Relaxed structures: amorphous Hf71Si21Sc8 oxide

A learned potential made each cell by melting and quenching, and DFT then relaxed it at 0 K.

A cell of the glass, with its volume free (Hf24O65Sc2Si7), relaxed in r2SCAN+rVV10:
98
Lattice="10.7288 0 0 0 10.7288 0 0 0 10.7288" pbc="T T T"
Sc 4.933 9.016 0.02
Hf 9.331 4.681 0.316
Hf 3.475 3.263 0.395
Si 1.974 6.335 0.401
O 8.689 10.621 0.484
O 5.845 7.181 0.611
O 8.349 7.849 0.659
Hf 7.15 1.118 0.751
O 0.642 5.554 0.965
O 2.997 1.441 1.172
O 8.132 2.792 1.209
O 4.821 4.856 1.228
O 3.447 9.575 1.244
O 5.935 10.339 1.38
Hf 1.446 0.1 1.528
O 5.43 2.305 1.486
Si 7.189 7.13 1.534
Hf 6.553 4.028 1.84
O 2.797 6.895 1.772
O 2.599 4.072 2.131
O 7.943 5.749 2.066
O 10.724 1.166 2.22
O 9.917 4.017 2.191
O 0.986 9.038 2.35
Hf 4.392 0.655 2.517
O 6.72 7.72 2.946
O 8.918 9.377 2.893
O 7.401 1.048 3.032
Hf 9.363 2.284 3.004
Hf 0.817 4.816 2.994
Hf 3.856 5.541 3.013
Hf 3.027 8.733 3.134
O 2.577 0.112 3.326
Hf 7.048 9.711 3.387
O 10.608 6.445 3.547
O 5.743 5.077 3.55
O 4.864 9.695 3.575
O 7.627 3.596 3.655
Hf 10.336 8.394 3.823
Hf 7.689 5.771 4.231
O 3.877 7.2 4.173
O 5.047 1.684 4.34
O 0.269 3.206 4.35
O 2.304 5.235 4.369
O 8.561 7.518 4.77
O 1.663 8.356 4.777
O 8.942 1.708 4.925
Hf 6.963 2.192 4.937
O 7.445 10.007 5.289
O 8.795 4.854 5.571
O 10.186 9.493 5.585
Si 0.812 2.655 5.79
Hf 2.505 6.664 5.79
O 6.523 6.394 5.86
Hf 3.928 1.762 6.042
O 2.387 2.945 5.967
O 0.532 1.064 6.076
O 3.208 0.051 6.176
O 5.938 3.7 6.198
Sc 1.537 9.84 6.171
Hf 9.192 0.329 6.351
O 4.023 5.6 6.518
Hf 7.696 8.159 6.453
Si 5.573 5.294 6.601
O 7.352 1.446 6.878
O 0.862 6.302 7.029
O 3.075 8.242 7.064
O 0.15 3.36 7.178
O 5.771 8.75 7.166
Hf 9.497 4.965 7.361
O 9.005 7.067 7.526
O 5.042 1.574 7.644
O 8.158 9.777 7.63
Si 4.355 8.529 7.99
O 0.804 9.325 8.043
Hf 6.362 10.661 8.131
O 8.277 3.745 8.227
O 6.031 5.256 8.165
O 9.984 0.719 8.32
Hf 6.415 3.068 8.33
Hf 0.164 7.33 8.589
O 4.46 9.914 8.912
Hf 0.534 2.301 9.014
Si 10.705 10.22 9.107
O 4.536 7.438 9.193
O 10.016 5.687 9.388
O 6.801 1.401 9.536
O 2.264 2.796 9.609
O 9.75 8.983 9.644
O 4.965 3.565 9.707
O 6.9 9.376 9.804
Hf 5.185 5.644 10.021
O 1.49 7.459 10.078
O 0.861 0.324 10.171
O 10.164 3.102 10.288
O 3.053 5.359 10.355
Si 8.36 9.216 10.519
O 7.169 4.846 10.681

A cell of the glass, with its volume free (Hf24O68Sc4Si7), relaxed in r2SCAN+rVV10:
103
Lattice="10.8144 0 0 0 10.8144 0 0 0 10.8144" pbc="T T T"
Hf 6.52 5.473 0.061
Hf 9.619 5.512 0.05
O 5.547 1.154 0.251
O 0.519 1.709 0.347
Si 3.434 8.338 0.298
O 5.302 3.811 0.577
O 8.061 6.793 0.558
O 0.33 6.917 0.59
O 1.99 9.19 0.602
O 3.012 3.046 0.99
Hf 1.071 3.478 1.231
O 7.838 4.027 1.221
Hf 8.327 8.67 1.268
Sc 9.895 0.796 1.393
Hf 6.573 2.372 1.548
O 3.925 7.731 1.672
O 10.364 4.815 1.842
O 5.596 5.827 1.845
O 2.176 5.254 1.947
Si 1.865 9.75 2.145
Hf 4.06 4.503 2.152
O 6.671 8.568 2.346
O 8.374 1.869 2.382
O 0.535 10.603 2.4
O 9.788 7.902 2.517
O 3.256 10.442 2.477
O 8.791 10.241 2.617
Hf 0.593 6.531 2.66
O 6.061 0.639 2.798
O 0.11 2.428 2.888
O 5.163 2.889 2.989
Sc 8.976 3.814 3.069
O 1.549 8.462 3.148
Hf 5.459 7.286 3.176
Hf 4.216 0.874 3.687
O 2.605 2.047 3.766
Sc 10.267 9.355 3.795
O 7.359 4.645 3.875
Hf 7.668 0.473 3.994
O 4.557 5.127 4.061
O 10.055 5.859 4.062
Si 1.147 2.593 4.177
O 1.298 4.221 4.194
O 3.977 7.49 4.517
O 7.719 2.304 4.845
O 1.46 6.558 4.783
O 6.809 7.136 4.82
Hf 5.85 3.589 4.951
O 9.442 0.396 5.174
O 9.806 3.903 5.241
Hf 2.487 8.628 5.193
O 3.832 10.226 5.158
Si 0.36 5.21 5.29
Sc 8.297 5.738 5.286
O 5.243 1.601 5.375
O 9.11 8.685 5.406
O 0.809 9.707 5.408
O 6.677 10.21 5.425
Hf 3.324 5.724 5.646
O 0.781 2.095 5.699
O 3.961 3.688 5.984
Hf 9.332 2.197 6.184
Hf 7.218 8.431 6.293
O 6.989 4.458 6.407
O 1.565 4.739 6.536
O 10.232 5.964 6.485
Hf 5.105 0.06 6.678
Hf 10.157 9.917 6.746
O 2.719 7.656 6.881
Hf 2.421 2.995 7.039
O 4.656 5.963 7.065
O 8.16 6.893 7.33
O 5.38 8.82 7.263
O 3.295 0.81 7.372
O 7.538 1.721 7.457
Si 9.752 6.873 7.697
O 8.266 9.56 7.713
O 10.615 8.268 7.807
O 9.845 0.762 7.908
O 9.486 3.354 7.929
Hf 7.388 3.676 8.154
Hf 4.287 7.409 8.263
O 1.294 1.757 8.397
O 5.834 0.151 8.725
Si 2.305 0.482 8.681
O 1.435 9.954 8.733
O 3.05 3.615 8.777
Hf 7.973 0.288 8.869
O 5.776 3.152 9.037
O 10.204 6.509 9.204
Hf 10.446 2.284 9.375
O 8.042 4.896 9.6
O 5.429 6.576 9.701
O 2.791 7.564 9.807
O 3.238 0.828 9.936
Hf 0.544 8.333 9.89
Hf 4.121 2.643 10.079
O 8.825 1.459 10.331
O 0.154 4.04 10.293
Si 5.645 10.507 10.315
O 4.562 9.329 10.442
O 7.178 9.97 10.607
O 9.905 9.423 10.737

A cell of the glass, with its volume free (Hf24O65Sc2Si7), relaxed in r2SCAN+rVV10:
98
Lattice="10.849 0 0 0 10.849 0 0 0 10.849" pbc="T T T"
Hf 2.246 6.422 0.023
O 6.818 6.712 0.073
Hf 8.598 3.131 0.286
Hf 5.717 8.275 0.408
O 5.577 10.524 0.374
O 0.604 5.551 0.542
O 9.47 0.998 0.609
O 4.228 6.687 0.615
O 3.018 10.051 0.568
O 1.185 1.894 0.692
O 4.125 1.863 0.776
Si 1.684 9.159 0.784
O 7.598 9.184 0.816
O 9.167 6.636 1.051
O 0.439 10.115 1.129
O 3.087 4.614 1.242
Si 0.083 0.85 1.32
Hf 7.395 0.417 1.386
Si 10.292 5.484 1.638
O 9.77 3.965 1.697
O 5.886 4.835 1.749
Si 4.416 5.482 1.717
O 1.759 7.878 1.808
O 7.517 2.53 1.958
O 4.666 8.82 2.114
Hf 4.383 10.803 2.107
Hf 2.747 2.782 2.19
Hf 8.377 8.24 2.421
O 6.066 0.543 2.829
O 8.612 10.274 2.786
O 2.779 0.86 2.92
O 10.758 1.155 2.877
O 10.697 5.952 3.137
Hf 6.544 3.78 3.231
O 4.089 6.089 3.177
O 6.738 7.677 3.224
O 4.446 3.135 3.266
O 9.833 8.31 3.842
O 7.987 5.028 3.907
Hf 1.053 7.609 3.888
Hf 4.778 7.839 3.853
O 1.927 3.321 3.957
O 1.082 9.619 3.97
Hf 10.027 10.446 4.227
Sc 10.833 2.571 4.431
O 4.091 9.77 4.588
O 8.956 1.572 4.707
Hf 2.352 0.148 4.838
O 2.824 7.624 4.88
O 5.608 4.517 5.018
Hf 9.425 5.726 5.137
Hf 3.719 3.648 5.215
O 0.551 0.914 5.307
O 0.362 6.687 5.535
O 3.593 1.617 5.623
O 10.352 4.032 5.634
O 5.399 7.555 5.786
Si 8.27 0.957 6.033
O 6.665 1.094 6
O 8.817 10.234 5.951
O 8.172 7.166 6.078
Hf 6.562 5.812 6.27
O 2.932 4.952 6.534
Hf 3.788 8.655 6.497
O 2.187 10.017 6.579
O 8.214 4.725 6.727
Hf 5.03 1.265 7.003
O 4.757 3.242 7.092
Sc 1.434 6.172 7.2
O 8.772 1.719 7.405
Hf 8.691 8.496 7.529
O 10.596 8.598 7.466
O 0.768 2.735 7.627
O 4.659 10.202 7.556
Hf 9.858 3.788 7.694
O 2.496 7.862 7.762
O 5.583 5.886 7.924
O 10.709 5.456 8.068
Hf 1.259 9.472 8.3
Hf 4.124 4.683 8.376
O 7.913 10.032 8.531
O 2.436 0.23 9.027
O 10.812 0.112 9.083
O 5.021 1.404 9.116
O 2.534 5.684 9.126
Hf 8.887 0.727 9.19
O 8.677 7.333 9.159
Hf 1.171 1.876 9.286
O 2.94 2.919 9.461
O 9.944 2.682 9.574
O 4.788 8.537 9.574
Hf 4.246 10.409 9.636
O 5.174 3.916 9.972
O 8.434 4.809 10.089
Si 4.386 2.542 10.16
O 1.51 8.355 10.194
O 7.452 1.569 10.364
Si 8.274 6.39 10.386

A cell of the glass, with its volume free (Hf24O65Sc2Si7), relaxed in r2SCAN+rVV10:
98
Lattice="10.6313 0 0 0 10.6313 0 0 0 10.6313" pbc="T T T"
Hf 9.145 2.898 0.232
O 9.458 7.583 0.246
O 0.843 9.614 0.184
Hf 5.697 4.866 0.314
O 9.908 4.843 0.495
O 1.397 6.609 0.554
O 2.74 0.451 0.883
O 4.035 5.644 1.119
O 5.187 3.118 1.341
O 7.626 3.987 1.32
O 8.752 10.095 1.282
O 5.753 10.211 1.312
Hf 7.653 8.173 1.448
Hf 4.558 1.169 1.574
Hf 10.519 6.44 1.623
O 5.835 7.592 1.554
O 3.171 8.071 1.684
Hf 1.879 9.615 2.035
O 9.145 1.991 2.112
O 3.053 2.669 2.519
Si 7.624 5.043 2.518
O 8.428 6.445 2.465
O 6.021 5.253 2.723
O 0.029 8.608 2.662
Hf 4.471 6.929 2.777
O 0.715 0.534 2.997
Hf 9.394 10.538 3.09
O 3.471 10.612 3.211
O 5.6 1.566 3.33
Hf 4.753 3.534 3.358
O 7.935 8.992 3.377
Si 9.051 2.732 3.549
O 0.624 6.171 3.524
O 8.332 4.219 3.779
Hf 1.778 2.213 3.943
O 10.564 3.16 3.891
O 4.866 8.418 4.127
O 2.288 8.679 4.107
O 3.918 5.381 4.197
O 8.455 1.484 4.409
Si 3.701 9.488 4.379
Hf 0.476 7.959 4.551
O 3.692 2.402 4.925
O 6.148 3.444 4.906
Sc 6.403 1.456 5.112
O 1.822 3.993 5.148
Sc 0.107 4.929 5.068
O 9.861 9.683 5.074
Hf 7.933 8.158 5.215
O 6.804 6.548 5.322
O 9.529 6.982 5.334
O 1.529 1.035 5.591
O 6.968 10.151 5.802
O 3.672 10.067 5.908
Hf 7.158 4.704 6.043
Hf 3.279 5.179 6.104
O 9.249 4.21 6.286
O 1.322 6.121 6.415
Hf 3.273 1.516 6.596
O 1.089 8.611 6.586
Hf 0.136 0.002 6.683
O 5.227 5.021 6.819
O 3.828 7.143 6.798
O 5.227 1.414 6.946
O 9.994 1.78 7.179
O 7.482 2.798 7.245
O 7.521 8.253 7.284
Si 6.744 9.696 7.333
O 3.106 3.412 7.416
Si 9.102 3.07 7.46
Si 0.835 7.229 7.54
Hf 5.78 6.812 7.677
Hf 3.21 8.905 7.669
O 5.303 9.03 7.81
O 7.461 5.617 7.934
O 2.11 0.169 8.018
O 10.081 6.899 8.22
O 9.934 9.879 8.269
O 6.974 0.118 8.528
Hf 6.098 2.046 8.721
O 1.935 7.633 8.655
O 9.401 3.83 8.883
Si 3.238 3.766 9.034
O 2.728 5.248 9.201
O 4.89 3.676 9.36
Hf 8.898 5.841 9.444
O 5.076 6.496 9.465
O 2.411 2.585 9.746
O 3.747 8.893 9.696
Hf 1.578 0.792 9.945
O 4.886 0.97 9.949
O 7.5 2.355 10.015
O 7.444 8.851 10.13
Hf 5.608 9.713 10.077
Hf 9.546 9.547 10.151
O 10.319 1.318 10.267
Hf 3.13 6.947 10.359
O 7.333 6.054 10.603

A cell of the glass, with its volume free (Hf23O66Sc4Si7), relaxed in r2SCAN+rVV10:
100
Lattice="10.7905 0 0 0 10.7905 0 0 0 10.7905" pbc="T T T"
O 4.136 2.933 0.089
Hf 7.635 4.915 0.111
O 1.673 0.79 0.255
O 2.417 5.712 0.38
O 8.48 6.87 0.357
O 8.029 9.417 0.509
O 10.611 9.531 0.56
O 1.13 3.382 0.719
O 0.23 6.72 0.898
O 5.613 0.462 1.006
Si 4.478 10.089 0.958
O 9.717 1.411 1.238
O 6.943 3.269 1.195
O 9.367 4.331 1.212
O 5.482 8.811 1.175
Hf 3.151 4.008 1.257
Hf 9.504 8.14 1.538
Si 1.731 6.6 1.563
O 2.255 8.119 1.7
Hf 0.806 1.583 1.892
O 3.478 10.445 2.182
Hf 8.606 2.8 2.368
Hf 7.015 9.87 2.367
O 4.497 4.673 2.529
O 7.616 0.992 2.791
O 2.468 2.66 2.771
O 7.398 5.32 2.843
O 7.428 7.884 2.763
O 1.696 5.642 2.88
O 9.104 9.682 2.997
O 10.522 2.841 3.216
O 9.691 6.8 3.205
O 1.064 0.189 3.37
Si 8.077 6.615 3.532
Hf 2.465 9.267 3.472
Hf 5.908 4.297 3.795
O 5.916 10.262 4.011
Hf 1.126 4.041 4.064
O 0.695 8.542 4.075
O 5.171 2.359 4.2
O 7.638 3.1 4.185
Hf 3.305 1.708 4.382
O 3.792 8.091 4.487
Hf 10.237 10.203 4.592
Hf 6.949 1.233 4.681
O 3.181 10.589 5.038
O 2.909 4.432 5.11
O 8.218 6.557 5.15
O 5.562 5.614 5.232
Hf 10.543 7.034 5.201
O 1.65 2.399 5.283
O 0.02 4.968 5.36
O 8.787 0.706 5.477
Hf 3.611 6.285 5.665
Hf 5.025 9.341 5.752
O 9.751 8.753 5.938
O 6.852 8.713 5.952
O 1.717 7.156 6.098
O 0.433 0.203 6.292
O 5.805 0.523 6.333
O 3.651 1.959 6.558
Hf 6.783 6.894 6.678
O 4.814 7.448 6.835
O 5.912 3.061 6.908
Sc 2.273 0.299 6.995
O 0.1 2.952 7.141
Hf 2.068 3.519 7.074
O 10.251 6.576 7.238
Hf 9.745 1.226 7.301
Si 5.124 1.672 7.265
O 7.625 5.057 7.278
O 3.005 5.338 7.442
Sc 9.758 4.591 7.544
O 3.811 9.844 7.496
O 8.389 2.692 7.579
Si 7.111 3.644 7.84
Sc 9.467 8.398 7.957
Hf 1.483 6.696 8.063
O 7.714 7.549 8.447
O 9.218 10.356 8.435
O 2.206 2.069 8.526
O 0.861 4.859 8.727
O 5.12 1.356 8.806
O 1.499 10.466 8.798
Si 4.021 9.055 8.924
O 2.873 7.909 9.047
O 0.316 7.999 9.138
O 5.56 8.8 9.106
O 10.535 1.521 9.371
O 6.656 3.728 9.389
Si 1.32 1.151 9.52
O 9.19 4.721 9.516
O 7.669 1.229 10.115
Hf 9.199 0.186 10.42
Hf 6.775 7.879 10.37
Sc 1.493 9.096 10.366
O 3.615 9.882 10.354
Hf 5.915 2.066 10.544
O 6.066 6.113 10.637
Hf 0.041 4.845 10.703

A cell of the glass, with its volume free (Hf24O65Sc2Si7), relaxed in r2SCAN+rVV10:
98
Lattice="10.6052 0 0 0 10.6052 0 0 0 10.6052" pbc="T T T"
Sc 1.081 5.127 0.367
O 7.282 10.332 0.446
Hf 9.329 10.427 0.388
O 0.261 8.991 0.654
O 10.159 1.58 0.846
Si 6.233 9.174 0.888
O 4.801 9.936 0.875
Hf 4.574 5.442 1.028
O 8.727 7.055 1.017
O 2.64 0.608 1.147
Hf 2.798 9.196 1.052
O 6.618 1.929 1.37
O 3.86 7.505 1.536
O 4.469 3.591 1.729
Hf 4.492 1.497 1.795
Hf 1.244 2.007 1.805
O 0.951 6.538 1.778
O 0.702 3.891 2.04
Hf 10.076 7.7 2.338
O 6.676 8.593 2.351
O 9.294 9.724 2.39
O 5.784 5.992 2.601
O 2.984 5.319 2.791
Si 7.091 2.302 2.888
O 2.018 8.931 2.877
O 7.806 3.707 3.031
O 2.954 2.093 3.1
O 0.58 0.879 3.333
Si 6.284 7.342 3.312
O 4.492 0.017 3.487
O 9.703 5.86 3.455
Hf 3.209 7.256 3.532
O 7.79 1.044 3.694
O 5.616 2.273 3.65
Sc 4.001 3.846 3.75
Hf 0.94 4.923 3.692
Hf 2.456 0.102 4.078
Hf 9.535 10.424 4.242
O 7.485 6.871 4.315
O 5.142 8.003 4.254
Hf 8.332 4.928 4.503
O 1.442 6.694 4.477
O 9.803 8.297 4.536
Hf 6.016 0.271 4.844
O 10.126 3.803 4.934
O 2.328 3.927 4.905
O 4.002 5.985 5.145
O 2.94 8.681 5.188
O 0.754 10.013 5.259
O 7.741 9.706 5.361
O 2.694 1.071 5.731
O 7.978 2.98 5.774
Hf 0.995 8.092 5.858
O 10.055 1.294 6.044
Si 9.583 2.828 6.143
Hf 8.24 7.8 6.052
O 5.827 1.658 6.233
O 6.041 4.463 6.238
Hf 4.509 7.688 6.309
O 5.045 9.823 6.34
O 8.652 5.707 6.401
Hf 2.863 4.928 6.557
Si 6.567 2.996 6.668
O 6.501 7.308 6.934
Hf 1.32 0.539 6.988
O 0.955 5.039 7.039
O 2.456 6.994 6.993
O 9.961 7.735 7.253
O 1.429 9.229 7.54
O 9.59 3.393 7.662
O 3.67 3.588 7.788
O 4.433 6.07 7.825
Si 4.642 10.135 7.921
O 1.261 2.209 8.077
Hf 9.992 5.501 8.065
O 3.329 0.482 8.206
Hf 6.299 5.434 8.167
O 6.678 3.159 8.308
O 4.289 8.569 8.271
O 5.926 0.127 8.677
Hf 2.936 7.046 8.949
Hf 3.086 2.324 9.09
O 8.073 6.258 9.054
Hf 0.297 8.718 9.142
O 0.06 0.143 9.225
O 0.791 6.659 9.257
Hf 10.362 2.41 9.44
O 8.548 1.489 9.592
O 8.86 8.71 9.615
Hf 6.611 1.547 9.841
O 10.168 4.408 9.839
O 2.308 8.681 9.859
O 5.723 5.216 10.054
Si 8.026 7.42 10.208
O 4.626 1.95 10.329
O 2.985 5.554 10.315
O 1.688 2.894 10.482
O 6.47 7.915 10.463
